Relaxed structures: Cu4Al with Pt on 8 of 16 Cu sites

The cell and atoms relaxed within their starting symmetry. The learned potential PET-MAD chose the sites of any additives.

The crystal (Al4Cu8Pt8), relaxed in r2SCAN:
{"group": "P2_12_12_1", "cell": {"a": 6.489, "b": 6.522, "c": 6.567}, "sites": [["Al", "4a", 0.0627, 0.0495, 0.0733], ["Cu", "4a", 0.0509, 0.8727, 0.7058], ["Cu", "4a", 0.199, 0.4578, 0.1196], ["Pt", "4a", 0.1287, 0.2126, 0.4491], ["Pt", "4a", 0.1966, 0.8026, 0.3301]]}
